Relaxed structures from a DFT study of the aqueous equilibrium [Fe(H2O)6]³⁺ + C2H3O3⁻ ⇌ [Fe(C2H3O3)(H2O)4]²⁺ + 2 H2O; ligand, in any protonation state: glycolate

They can include metastable forms and fragments. Learned potentials proposed many of the starting structures.

A dissolved species (2 C, 1 Fe, 11 H and 7 O atoms, charge +2, sextet), relaxed in B3LYP-D4 in a continuum of water:
21
pbc="F F F"
Fe 0.478 -0.257 -0.06
O -1.114 1.027 0.046
C -2.426 0.474 -0.099
C -2.255 -1.011 -0.383
O -3.217 -1.736 -0.587
O -1.014 -1.426 -0.387
H -3.004 0.606 0.828
H -2.953 0.954 -0.937
O 1.91 -1.71 -0.214
O 0.483 -0.573 1.99
O 0.824 0.143 -2.064
O 1.747 1.331 0.317
H -1.106 1.956 0.334
H 2.834 -1.464 -0.032
H 1.748 -2.557 0.238
H -0.02 0.061 2.531
H 1.347 -0.685 2.423
H 0.464 0.98 -2.409
H 1.744 0.087 -2.376
H 1.713 1.761 1.189
H 1.817 2.038 -0.348

A dissolved species (2 C, 1 Fe, 11 H and 7 O atoms, charge +2, sextet), relaxed in B3LYP-D4 in a continuum of water:
21
pbc="F F F"
Fe -0.397 -0.273 -0.171
O 0.837 1.244 0.479
C 1.744 0.922 1.541
C 1.394 -0.474 2.034
O 0.448 -1.072 1.357
O 1.969 -0.974 2.989
H 2.781 0.929 1.173
H 1.637 1.645 2.363
O 1.052 -0.984 -1.482
O -1.007 0.932 -1.734
O -2.001 0.498 0.884
O -1.561 -1.885 -0.634
H -1.183 -2.775 -0.513
H -1.908 1.298 -1.754
H -2.89 0.368 0.509
H 0.775 -1.178 -2.394
H 1.16 1.959 -0.098
H -1.941 1.435 1.142
H 1.866 -0.453 -1.548
H -2.022 -1.886 -1.492
H -0.75 0.726 -2.649

A dissolved species (2 C, 1 Fe, 11 H and 7 O atoms, charge +2, sextet), relaxed in B3LYP-D4 in a continuum of water:
21
pbc="F F F"
Fe -0.368 -0.28 -0.217
O 0.994 1.145 0.338
C 1.688 0.955 1.575
C 1.216 -0.37 2.153
O 0.317 -0.992 1.433
O 1.656 -0.797 3.21
H 2.775 0.918 1.404
H 1.451 1.769 2.278
O 1.039 -1.28 -1.372
O -0.818 0.787 -1.924
O -1.901 0.79 0.687
O -1.706 -1.787 -0.534
H -1.969 -1.99 -1.449
H -1.687 1.213 -2.021
H -2.783 0.742 0.278
H 0.798 -1.503 -2.288
H 1.201 1.984 -0.11
H -1.725 1.733 0.857
H 1.918 -0.864 -1.411
H -1.548 -2.638 -0.087
H -0.547 0.464 -2.801

A dissolved species (2 C, 1 Fe, 11 H and 7 O atoms, charge +2, sextet), relaxed in B3LYP-D4 in a continuum of water:
21
pbc="F F F"
Fe 0.43 0.074 0.255
O -1.422 0.156 -0.635
C -1.839 -1.001 -1.369
C -0.803 -2.089 -1.128
O -0.945 -3.214 -1.582
O 0.228 -1.714 -0.414
H -2.825 -1.34 -1.018
H -1.886 -0.776 -2.446
O -0.394 -0.406 2.098
O 0.232 2.048 0.831
O 1.329 0.804 -1.463
O 2.303 -0.184 1.024
H 0.806 2.729 0.439
H 2.567 -1.074 1.317
H 2.104 1.383 -1.353
H -0.108 0.111 2.872
H -1.366 -0.438 2.131
H 2.615 0.444 1.7
H -1.873 0.973 -0.91
H 0.749 1.236 -2.115
H 0.098 2.278 1.766

A dissolved species (2 C, 1 Fe, 13 H and 8 O atoms, charge +2, sextet), relaxed in B3LYP-D4 in a continuum of water:
24
pbc="F F F"
Fe 0.194 0.534 -0.695
O 0.681 0.376 1.041
C 0.314 -0.133 2.272
C 0.301 -1.653 2.313
O 0.005 -2.105 3.523
O 0.526 -2.388 1.365
H 1.007 0.212 3.062
H -0.7 0.204 2.562
O -0.461 2.531 -0.553
O -0.432 0.65 -2.731
O 0.741 -1.429 -1.131
O 2.051 1.209 -1.384
O -1.796 -0.086 -0.272
H -0.015 -3.082 3.528
H -0.897 2.761 0.286
H -1.026 2.893 -1.257
H -1.186 1.227 -2.939
H -0.607 -0.189 -3.191
H 0.693 -1.916 -0.265
H 0.205 -1.924 -1.772
H 2.05 1.699 -2.224
H 2.575 1.739 -0.759
H -2.355 -0.242 -1.052
H -1.867 -0.889 0.273

A dissolved species (2 C, 1 Fe, 11 H and 7 O atoms, charge +2, sextet), relaxed in B3LYP-D4 in a continuum of water:
21
pbc="F F F"
Fe 0.035 0.102 -0.521
O -1.403 0.653 0.503
C -1.429 0.451 1.88
C -0.144 -0.228 2.289
O 0.697 -0.508 1.425
O 0.012 -0.486 3.556
H -2.28 -0.188 2.187
H -1.519 1.404 2.434
O 1.069 1.909 -0.395
O -0.76 -1.788 -0.921
O 1.888 -0.693 -1.114
O -0.572 0.682 -2.409
H -0.839 0.008 -3.057
H 1.977 -0.923 -2.055
H -0.416 -2.285 -1.683
H 0.551 2.731 -0.402
H 1.826 2.047 -0.99
H 2.222 -1.458 -0.614
H -0.056 1.354 -2.887
H -1.729 -1.862 -0.954
H 0.871 -0.923 3.73

A dissolved species (2 C, 1 Fe, 13 H and 8 O atoms, charge +2, sextet), relaxed in B3LYP-D4 in a continuum of water:
24
pbc="F F F"
Fe 0.586 0.1 0.566
O 0.329 -0.055 -1.22
C -0.556 0.139 -2.263
C -1.733 -0.823 -2.242
O -2.473 -0.716 -3.336
O -1.994 -1.6 -1.338
H -0.983 1.162 -2.244
H -0.047 0.023 -3.237
O 1.964 1.713 0.533
O -0.72 -1.454 1.002
O 2.269 -1.134 0.638
O 0.693 0.267 2.696
O -0.933 1.544 0.751
H -3.239 -1.32 -3.289
H 2.861 1.513 0.852
H 1.687 2.522 0.997
H -1.271 -1.596 0.185
H -1.33 -1.333 1.748
H 2.345 -1.803 -0.063
H 2.446 -1.59 1.479
H 0.636 -0.554 3.213
H 1.459 0.753 3.046
H -1.071 2.13 -0.013
H -0.925 2.112 1.54

A dissolved species (2 C, 1 Fe, 13 H and 8 O atoms, charge +2, sextet), relaxed in B3LYP-D4 in a continuum of water:
24
pbc="F F F"
Fe 0.078 0.564 -0.674
O 0.517 0.445 1.069
C 0.652 -0.208 2.275
C 0.08 -1.617 2.279
O 0.195 -2.186 3.468
O -0.422 -2.175 1.315
H 1.718 -0.291 2.562
H 0.149 0.353 3.085
O -0.924 2.426 -0.669
O -0.412 0.566 -2.756
O 0.908 -1.338 -1.067
O 1.81 1.546 -1.286
O -1.808 -0.319 -0.349
H -0.173 -3.092 3.45
H -0.363 3.209 -0.534
H -1.65 2.501 -0.026
H -0.636 -0.283 -3.171
H -1.124 1.18 -3.004
H 0.561 -1.946 -0.382
H 0.733 -1.756 -1.927
H 1.775 2.066 -2.107
H 2.279 2.089 -0.63
H -2.28 -0.63 -1.14
H -1.66 -1.105 0.219

A dissolved species (2 C, 1 Fe, 13 H and 8 O atoms, charge +2, sextet), relaxed in B3LYP-D4 in a continuum of water:
24
pbc="F F F"
Fe -0.792 -0.225 -0.078
O 0.316 0.097 1.329
C 1.422 0.863 1.649
C 2.701 0.383 0.981
O 2.776 -0.514 0.157
O 3.756 1.068 1.397
H 1.599 0.858 2.74
H 1.287 1.92 1.348
O -2.035 -0.546 -1.8
O -0.017 1.4 -1.204
O -1.824 -1.832 0.787
O 0.567 -1.513 -0.952
O -2.328 1.049 0.533
H -2.45 1.186 1.488
H 1.469 -1.244 -0.629
H -0.677 2.039 -1.524
H -1.713 -0.178 -2.64
H -1.472 -2.717 0.588
H -3.212 0.911 0.153
H 4.564 0.76 0.942
H 0.594 -1.568 -1.921
H 0.516 1.155 -1.98
H -2.264 -1.473 -1.985
H -2.782 -1.878 0.62

A dissolved species (2 C, 1 Fe, 11 H and 7 O atoms, charge +2, sextet), relaxed in B3LYP-D4 in a continuum of water:
21
pbc="F F F"
Fe -0.267 -0.07 0.453
O 0.269 -1.493 -0.6
C 0.887 -1.29 -1.831
C 0.992 0.196 -2.073
O 0.558 0.983 -1.222
O 1.547 0.577 -3.188
H 0.312 -1.745 -2.659
H 1.903 -1.727 -1.858
O -1.074 -1.046 2.087
O -2.196 0.043 -0.327
O 1.526 0.058 1.512
O -0.651 1.877 1.155
H 1.573 1.553 -3.26
H -0.614 -0.996 2.942
H -2.027 -0.966 2.267
H -2.863 0.549 0.17
H -2.621 -0.786 -0.604
H 2.033 -0.763 1.635
H 1.525 0.517 2.369
H -0.805 1.965 2.111
H -0.007 2.566 0.92

A dissolved species (2 C, 1 Fe, 13 H and 8 O atoms, charge +2, sextet), relaxed in B3LYP-D4 in a continuum of water:
24
pbc="F F F"
Fe -0.438 -0.836 -0.206
O 2.091 2.646 1.819
C 1.124 3.131 0.929
C 0.286 2.046 0.291
O 0.499 0.841 0.534
O -0.644 2.463 -0.505
H 1.555 3.733 0.108
H 0.433 3.786 1.483
O -1.657 0.23 -1.131
O 0.881 -0.969 -1.812
O -1.156 -2.724 -0.759
O -1.594 -0.994 1.509
O 1.044 -1.869 0.888
H 2.808 2.222 1.322
H -1.168 1.66 -0.882
H -2.026 -0.031 -1.991
H 0.522 -0.805 -2.701
H 1.449 -1.756 -1.877
H -2.054 -2.946 -0.457
H -1.122 -2.938 -1.708
H -1.414 -1.738 2.11
H -2.56 -0.939 1.407
H 1.903 -1.428 1.005
H 1.236 -2.786 0.628

A dissolved species (2 C, 1 Fe, 13 H and 8 O atoms, charge +2, sextet), relaxed in B3LYP-D4 in a continuum of water:
24
pbc="F F F"
Fe -0.783 -0.235 -0.102
O 0.284 0.114 1.331
C 1.371 0.896 1.675
C 2.677 0.412 1.065
O 2.785 -0.486 0.244
O 3.714 1.096 1.524
H 1.507 0.915 2.772
H 1.24 1.945 1.346
O -1.983 -0.577 -1.852
O -0.022 1.408 -1.212
O -1.793 -1.874 0.728
O 0.62 -1.495 -0.943
O -2.36 1 0.482
H -2.501 1.141 1.434
H 0.676 -1.549 -1.911
H -0.687 2.052 -1.512
H -2.181 -1.508 -2.05
H -1.466 -2.75 0.458
H -3.234 0.844 0.086
H 4.54 0.786 1.103
H 1.51 -1.22 -0.592
H 0.499 1.175 -2
H -1.655 -0.192 -2.683
H -2.758 -1.898 0.609

A dissolved species with 12 outer waters (2 C, 1 Fe, 35 H and 19 O atoms, charge +2, sextet), relaxed in B3LYP-D4 in a continuum of water:
57
pbc="F F F"
Fe 0.285 0.646 0.058
O -1.283 1.364 0.932
C -1.544 0.917 2.232
C -0.33 0.182 2.759
O 0.684 0.124 2.032
O -0.386 -0.376 3.914
H -2.403 0.22 2.263
H -1.773 1.753 2.918
O 1.367 2.422 0.284
O -0.65 -1.189 -0.136
O 2.098 -0.298 -0.336
O -0.07 1.149 -1.84
H -0.311 0.492 -2.553
H 2.053 -0.828 -1.177
H -0.11 -2.015 -0.228
H 0.744 3.156 0.494
H 1.84 2.727 -0.543
H 2.362 -0.94 0.372
H -0.278 2.086 -2.108
H -1.433 -1.26 -0.754
H 0.481 -0.998 4.067
O 3.546 -0.682 5.597
H 4.302 -1.261 5.787
H 3.934 0.087 5.149
O 1.726 -1.838 -2.529
H 0.906 -1.526 -2.98
H 2.389 -1.969 -3.223
O 2.541 -2.282 1.535
H 3.423 -2.685 1.543
H 1.997 -2.86 0.949
O -2.704 -1.192 -1.816
H -3.412 -1.873 -1.727
H -3.082 -0.325 -1.522
O -4.668 -3.099 -1.567
H -4.788 -3.637 -2.366
H -4.489 -3.744 -0.865
O -0.652 -0.816 -3.501
H -1.494 -1.068 -3.04
H -0.874 -0.67 -4.433
O -0.89 3.995 0.45
H -1.254 3.119 0.727
H -1.261 4.66 1.049
O 1.575 -1.891 4.158
H 2.319 -1.458 4.65
H 1.912 -2.051 3.244
O -3.415 1.234 -0.791
H -2.652 1.32 -0.167
H -3.299 1.958 -1.424
O 0.933 -3.362 -0.411
H 1.296 -3.049 -1.273
H 0.549 -4.238 -0.572
O 2.341 3.473 -1.975
H 1.43 3.673 -2.282
H 2.692 2.841 -2.622
O -0.435 3.742 -2.233
H -1.07 4.138 -2.848
H -0.719 4 -1.323

A dissolved species with 12 outer waters (2 C, 1 Fe, 37 H and 20 O atoms, charge +2, sextet), relaxed in B3LYP-D4 in a continuum of water:
60
pbc="F F F"
Fe 0.009 0.564 -0.51
O -0.45 0.74 -2.286
C -0.531 -0.067 -3.406
C -1.849 -0.824 -3.51
O -2.036 -1.348 -4.7
O -2.644 -0.952 -2.583
H -0.418 0.529 -4.329
H 0.267 -0.837 -3.421
O 1.554 1.951 -0.5
O -1.46 -0.919 -0.18
O 1.367 -0.929 -0.881
O 0.289 0.396 1.613
O -1.383 2.051 0.025
H -2.892 -1.893 -4.744
H 2.399 1.617 -0.064
H 1.37 2.861 -0.12
H -2.067 -0.921 -0.963
H -1.97 -0.789 0.658
H 2.218 -0.707 -1.351
H 1.578 -1.643 -0.222
H -0.472 -0.039 2.069
H 1.127 -0.029 1.939
H -1.535 2.726 -0.656
H -1.183 2.531 0.878
O -0.724 -3.522 0.786
H -1.154 -3.492 1.668
H -0.991 -2.683 0.355
O 2.59 2.023 -3.104
H 2.152 2.137 -2.231
H 3.193 2.778 -3.184
O 3.79 0.958 0.496
H 3.993 0.428 -0.301
H 3.478 0.31 1.168
O 3.667 -0.242 -2.058
H 4.1 -0.854 -2.671
H 3.403 0.554 -2.587
O -1.96 -3.253 3.304
H -1.41 -3.415 4.087
H -2.781 -3.745 3.466
O -0.499 3.023 2.329
H -1.059 3.183 3.128
H -0.078 2.147 2.438
O -2.084 -0.664 2.412
H -2.12 -1.559 2.826
H -2.725 -0.111 2.883
O -4.198 -2.811 -4.916
H -4.777 -2.734 -4.139
H -4.751 -2.533 -5.664
O 2.598 -0.764 2.318
H 2.435 -1.658 1.929
H 2.85 -0.902 3.243
O 1.868 -2.916 0.874
H 0.93 -3.256 0.911
H 2.419 -3.643 0.546
O -2.069 3.57 4.499
H -2.998 3.319 4.371
H -1.803 3.108 5.311
O 1.053 4.345 0.534
H 1.848 4.761 0.901
H 0.527 4.045 1.313

A dissolved species with 12 outer waters (2 C, 27 H and 15 O atoms, charge -1, singlet), relaxed in B3LYP-D4 in a continuum of water:
44
pbc="F F F"
O 1.893 -0.705 -1.165
C 0.907 -1.671 -1.445
C -0.164 -1.859 -0.366
O -0.189 -1.079 0.628
O -0.997 -2.787 -0.558
H 1.409 -2.64 -1.59
H 0.373 -1.442 -2.386
H 1.51 0.209 -1.144
O 1.044 1.11 1.729
H 1.117 1.617 0.888
H 0.663 0.264 1.398
O 3.445 3.247 -1.657
H 4.07 2.713 -1.103
H 3.492 4.145 -1.294
O -2.264 0.877 0.158
H -3.107 0.375 0.031
H -1.576 0.191 0.283
O 3.477 -0.229 1.032
H 2.977 -0.573 0.253
H 2.788 0.288 1.499
O -3.203 -2.7 1.088
H -2.414 -2.779 0.494
H -2.845 -2.22 1.866
O -1.001 -4.368 -2.789
H -0.986 -3.795 -1.982
H -1.745 -4.971 -2.648
O 5.084 1.625 -0.179
H 5.578 2.084 0.518
H 4.521 0.961 0.298
O -4.514 -0.665 -0.155
H -4.123 -1.451 0.311
H -5.257 -0.385 0.401
O 1.165 1.906 -0.916
H 1.904 2.469 -1.246
H 0.322 2.254 -1.292
O -1.627 -1.253 2.962
H -1.75 -0.292 3.098
H -1.071 -1.281 2.146
O -1.548 1.671 2.764
H -0.595 1.589 2.535
H -1.981 1.521 1.895
O -1.366 2.578 -1.764
H -1.772 1.981 -1.085
H -1.643 3.472 -1.512

A dissolved species (2 C, 1 Fe, 11 H and 7 O atoms, charge +2, sextet), relaxed in B3LYP-D4 in a continuum of water:
21
pbc="F F F"
Fe -0.265 -0.432 -0.093
O 0.258 1.548 0.313
C 1.663 1.798 0.445
C 2.388 0.461 0.417
O 3.592 0.384 0.596
O 1.621 -0.576 0.181
H 2.023 2.418 -0.389
H 1.868 2.308 1.398
O -0.716 -2.384 -0.488
O -0.085 -0.162 -2.134
O -2.182 0.322 -0.283
O -0.682 -0.871 1.883
H -0.205 2.277 -0.137
H -1.025 -2.647 -1.373
H -1.207 -2.91 0.167
H -0.872 -0.305 -2.689
H 0.658 -0.607 -2.579
H -2.506 0.913 0.42
H -2.889 -0.328 -0.447
H -1.48 -0.471 2.272
H 0.042 -0.736 2.519

A dissolved species (2 C, 1 Fe, 11 H and 7 O atoms, charge +2, sextet), relaxed in B3LYP-D4 in a continuum of water:
21
pbc="F F F"
Fe -0.359 -0.003 0.349
O 1.169 -0.401 -0.964
C 1.565 0.658 -1.843
C 0.578 1.799 -1.65
O 0.639 2.815 -2.327
O -0.314 1.598 -0.715
H 1.538 0.315 -2.889
H 2.578 1.006 -1.593
O -1.856 0.634 1.581
O -1.757 -0.917 -0.881
O 0.989 0.683 1.77
O -0.096 -1.863 1.204
H 1.854 -1.082 -0.842
H -2.33 -0.026 2.118
H -2.525 1.243 1.22
H -1.402 -1.351 -1.677
H -2.369 -1.553 -0.47
H 1.895 0.329 1.719
H 0.719 0.621 2.703
H 0.238 -1.939 2.115
H -0.755 -2.567 1.072

A dissolved species (2 C, 1 Fe, 11 H and 7 O atoms, charge +2, sextet), relaxed in B3LYP-D4 in a continuum of water:
21
pbc="F F F"
Fe 0.057 0.482 -0.137
O -0.261 -1.534 0.031
C -0.263 -2.097 1.347
C 0.081 -0.974 2.314
O 0.186 -1.178 3.514
O 0.247 0.197 1.755
H 0.49 -2.896 1.422
H -1.258 -2.501 1.591
O -0.213 0.346 -2.181
O 0.368 2.497 -0.072
O -1.979 0.867 -0.048
O 2.076 0.192 -0.52
H -2.313 1.627 -0.556
H 0.938 2.855 0.632
H 0.54 0.444 -2.788
H 2.481 0.714 -1.235
H -0.988 0.754 -2.602
H 2.353 -0.731 -0.661
H 0.607 2.957 -0.896
H -2.568 0.118 -0.249
H -0.581 -2.139 -0.661

A dissolved species (2 C, 1 Fe, 13 H and 8 O atoms, charge +2, sextet), relaxed in B3LYP-D4 in a continuum of water:
24
pbc="F F F"
Fe -0.085 -0.277 0.822
O 1.171 0.557 -0.183
C 1.683 0.741 -1.451
C 0.722 1.451 -2.392
O -0.429 1.76 -2.128
O 1.282 1.698 -3.567
H 1.941 -0.224 -1.929
H 2.612 1.34 -1.416
O -1.589 0.98 0.144
O -1.603 -1.363 1.873
O 1.237 -1.562 1.822
O 0.068 0.943 2.532
O -0.437 -1.723 -0.676
H 0.645 2.141 -4.162
H -2.474 0.601 0.02
H -1.28 1.334 -0.734
H -2.391 -1.635 1.372
H -1.937 -0.92 2.671
H 2.074 -1.762 1.37
H 0.88 -2.412 2.134
H 0.242 0.491 3.375
H -0.684 1.539 2.694
H -1.215 -2.302 -0.6
H -0.433 -1.396 -1.592

A dissolved species (2 C, 1 Fe, 13 H and 8 O atoms, charge +2, sextet), relaxed in B3LYP-D4 in a continuum of water:
24
pbc="F F F"
Fe -0.017 -0.953 -0.383
O 0.186 0.412 1.198
C -0.723 1.4 1.655
C -0.714 2.645 0.788
O -1.441 3.611 1.322
O -0.126 2.755 -0.276
H -1.734 0.97 1.627
H -0.491 1.678 2.693
O -0.218 -2.485 1.032
O 2.1 -1.164 -0.042
O -1.814 -0.71 -0.613
O 0.615 0.575 -1.652
O 0.227 -2.38 -1.875
H 2.429 -2.042 0.212
H -0.426 -2.385 -2.595
H 0.396 1.446 -1.225
H -2.146 -0.011 -1.2
H 0.143 -3.355 0.79
H 2.686 -0.846 -0.749
H 0.116 -2.29 1.925
H 1.104 -2.456 -2.289
H -1.455 4.393 0.735
H 0.196 0.576 -2.529
H 1.103 0.616 1.453

A dissolved species (2 C, 1 Fe, 15 H and 9 O atoms, charge +2, sextet), relaxed in B3LYP-D4 in a continuum of water:
27
pbc="F F F"
Fe 0.504 -0.585 0.189
O 0.448 0.938 -0.786
C -0.364 1.795 -1.501
C -1.178 2.721 -0.611
O -1.268 2.63 0.603
O -1.809 3.652 -1.313
H 0.234 2.428 -2.181
H -1.09 1.243 -2.13
O -1.802 -0.755 0.092
O 2.197 -0.191 1.504
O 0.285 -2.334 1.339
O -0.234 0.52 1.959
O 2.371 -1.261 -0.809
O -0.11 -1.857 -1.526
H -2.348 4.214 -0.723
H -2.146 -1.322 0.804
H -2.243 0.101 0.22
H 1.94 0.472 2.167
H 2.997 0.143 1.067
H 1.035 -2.575 1.908
H 0.016 -3.146 0.879
H -0.932 0.058 2.45
H -0.657 1.322 1.56
H 2.776 -2.047 -0.406
H 2.252 -1.483 -1.747
H 0.207 -2.775 -1.509
H -1.081 -1.907 -1.496

A dissolved species (2 C, 1 Fe, 13 H and 8 O atoms, charge +2, sextet), relaxed in B3LYP-D4 in a continuum of water:
24
pbc="F F F"
Fe -0.393 0.636 0.388
O -0.174 -0.031 -1.285
C 0.124 -1.197 -1.964
C 1.572 -1.635 -1.81
O 2.393 -1.123 -1.064
O 1.854 -2.669 -2.588
H -0.071 -1.081 -3.046
H -0.499 -2.042 -1.611
O -2.49 0.505 0.401
O -0.414 2.639 -0.208
O 1.644 0.67 0.757
O -0.647 1.457 2.348
O -0.464 -1.28 1.311
H 2.781 -2.952 -2.456
H -2.934 0.53 -0.463
H -2.968 1.126 0.976
H -1.014 3.242 0.264
H -0.558 2.798 -1.157
H 1.95 0.465 1.655
H 2.057 0.013 0.133
H -0.735 0.813 3.071
H 0.027 2.094 2.64
H -1.293 -1.498 1.771
H 0.253 -1.48 1.936

A dissolved species (2 C, 1 Fe, 11 H and 7 O atoms, charge +2, sextet), relaxed in B3LYP-D4 in a continuum of water:
21
pbc="F F F"
Fe 0.513 0.134 -0.019
O -0.586 0.221 -1.504
C -1.952 -0.033 -1.406
C -2.281 -0.334 0.036
O -3.525 -0.596 0.317
O -1.376 -0.321 0.881
H -2.556 0.833 -1.736
H -2.255 -0.898 -2.026
O 1.205 -0.074 1.954
O 2.361 0.542 -0.854
O 0.956 -1.896 -0.249
O 0.369 2.159 0.447
H 0.286 2.785 -0.293
H 0.963 -2.249 -1.155
H 3.021 -0.171 -0.91
H 0.748 -0.724 2.516
H -3.646 -0.781 1.27
H 1.75 -2.244 0.193
H 2.156 -0.242 2.064
H 1.017 2.537 1.065
H 2.832 1.351 -0.591

A dissolved species (2 C, 1 Fe, 13 H and 8 O atoms, charge +2, sextet), relaxed in B3LYP-D4 in a continuum of water:
24
pbc="F F F"
Fe -0.332 0.607 0.42
O -0.129 -0.025 -1.268
C 0.159 -1.178 -1.973
C 1.61 -1.616 -1.848
O 2.438 -1.12 -1.099
O 1.885 -2.631 -2.654
H -0.054 -1.044 -3.049
H -0.458 -2.03 -1.625
O -2.434 0.513 0.408
O -0.327 2.624 -0.133
O 1.704 0.625 0.779
O -0.526 1.321 2.43
O -0.413 -1.32 1.307
H 2.814 -2.913 -2.541
H -2.863 0.589 -0.461
H -2.907 1.118 1.004
H -0.927 3.229 0.337
H -0.452 2.798 -1.082
H 2.012 0.402 1.673
H 2.114 -0.018 0.14
H -1.178 0.868 2.992
H -0.672 2.273 2.565
H -1.283 -1.585 1.652
H 0.222 -1.485 2.026

A dissolved species (2 C, 1 Fe, 13 H and 8 O atoms, charge +2, sextet), relaxed in B3LYP-D4 in a continuum of water:
24
pbc="F F F"
Fe -0.04 -0.85 0.12
O 0.619 2.364 -0.27
C -0.669 2.874 0.053
C -1.663 1.779 0.415
O -1.27 0.537 0.385
O -2.806 2.095 0.722
H -0.614 3.558 0.916
H -1.096 3.428 -0.8
O 1.45 -2.301 -0.096
O 0.583 0.043 -1.65
O -0.688 -1.904 1.771
O -1.263 -2.045 -1.061
O 1.36 0.22 1.219
H 1.315 -2.96 -0.799
H -1.432 -2.956 -0.762
H 1.342 1.145 0.868
H -1.624 -1.819 2.024
H 1.419 -0.279 -2.028
H 1.211 3.103 -0.482
H -1.046 -2.097 -2.009
H 2.287 -0.073 1.219
H 2.379 -2.018 -0.157
H -0.456 -2.846 1.844
H 0.701 1.004 -1.445

A dissolved species with 12 outer waters (2 C, 1 Fe, 35 H and 19 O atoms, charge +2, sextet), relaxed in B3LYP-D4 in a continuum of water:
57
pbc="F F F"
Fe 0.439 -0.162 0.376
O -0.725 0.726 1.619
C -0.797 0.272 2.94
C 0.164 -0.88 3.111
O 0.903 -1.179 2.157
O 0.178 -1.524 4.23
H -1.813 -0.077 3.201
H -0.525 1.063 3.664
O 1.769 -1.547 -0.392
O -0.104 0.836 -1.284
O 2.051 1.095 0.545
O -1.042 -1.614 -0.023
H 0.804 -2.35 4.154
H 1.688 -1.684 -1.382
H 1.75 -2.43 0.053
H 0.557 1.123 -1.979
H -0.986 0.675 -1.716
H 2.742 0.962 -0.167
H 1.829 2.069 0.541
H -1.932 -1.212 0.143
H -1.068 -1.918 -0.966
O -1.263 -2.059 -2.699
H -1.771 -2.79 -3.083
H -1.837 -1.26 -2.755
O 1.692 1.67 -3.027
H 1.525 1.565 -3.976
H 1.723 2.652 -2.85
O 1.446 -1.767 -3.01
H 0.463 -1.848 -3.034
H 1.636 -0.884 -3.365
O 3.778 0.813 -1.469
H 3.988 -0.124 -1.601
H 3.126 1.035 -2.174
O -2.543 0.313 -2.248
H -3.025 0.975 -2.766
H -2.973 0.273 -1.358
O 1.806 4.224 -2.238
H 1.614 4.106 -1.275
H 1.101 4.801 -2.57
O 1.712 -3.911 1.052
H 2.405 -4.538 0.789
H 0.88 -4.369 0.847
O -5.342 -0.297 2
H -5.544 -1.23 2.172
H -6.163 0.065 1.63
O -3.162 0.035 0.374
H -3.953 -0.083 0.953
H -2.496 0.528 0.894
O 1.614 -3.616 3.889
H 1.697 -3.721 2.912
H 2.524 -3.537 4.217
O -1.204 3.343 1.124
H -1.1 2.375 1.309
H -1.805 3.391 0.365
O 1.368 3.682 0.42
H 1.797 4.282 1.048
H 0.404 3.66 0.674

A dissolved species with 12 outer waters (2 C, 1 Fe, 37 H and 20 O atoms, charge +2, sextet), relaxed in B3LYP-D4 in a continuum of water:
60
pbc="F F F"
Fe 0.538 0.089 0.135
O 1.894 0.665 -1.052
C 2.067 0.408 -2.405
C 1.08 1.13 -3.312
O 0.208 1.904 -2.921
O 1.255 0.834 -4.578
H 1.979 -0.668 -2.641
H 3.076 0.722 -2.732
O -0.495 1.848 -0.359
O -1.139 -0.345 1.412
O 1.508 -1.631 0.708
O 1.353 1.079 1.737
O -0.387 -1.043 -1.293
H 0.574 1.297 -5.173
H -1.455 1.916 -0.132
H -0.344 2.001 -1.327
H -1.878 -0.907 1.065
H -0.897 -0.723 2.298
H 2.387 -1.536 1.164
H 1.011 -2.359 1.17
H 1.568 0.633 2.597
H 1.044 2.009 1.902
H -0.726 -1.941 -1.001
H -1.081 -0.626 -1.886
O 2.131 -0.36 3.868
H 2.528 0.066 4.643
H 2.877 -0.732 3.336
O -1.35 -3.367 -0.429
H -2.186 -2.947 -0.124
H -0.856 -3.533 0.403
O -2.913 1.815 0.817
H -3.165 2.566 1.375
H -2.475 1.167 1.405
O -2.174 0.084 -2.884
H -1.758 0.945 -3.053
H -2.955 0.266 -2.309
O 3.85 -1.188 1.934
H 4.146 -0.444 1.341
H 4.55 -1.858 1.913
O -4.208 0.334 -1.059
H -3.912 0.999 -0.393
H -5.132 0.539 -1.265
O 4.325 0.801 0.182
H 4.421 1.675 0.588
H 3.433 0.814 -0.25
O 0.093 -3.524 1.973
H 0.573 -4.286 2.329
H -0.139 -2.951 2.744
O -0.344 -1.5 3.725
H 0.55 -1.124 3.915
H -0.848 -1.453 4.551
O 0.35 3.559 1.731
H 1.009 4.248 1.552
H 0.024 3.28 0.851
O -3.333 -1.731 0.51
H -3.777 -1.076 -0.081
H -3.976 -1.949 1.201
O -0.456 1.942 -6.215
H -0.803 2.785 -5.877
H -1.241 1.38 -6.323
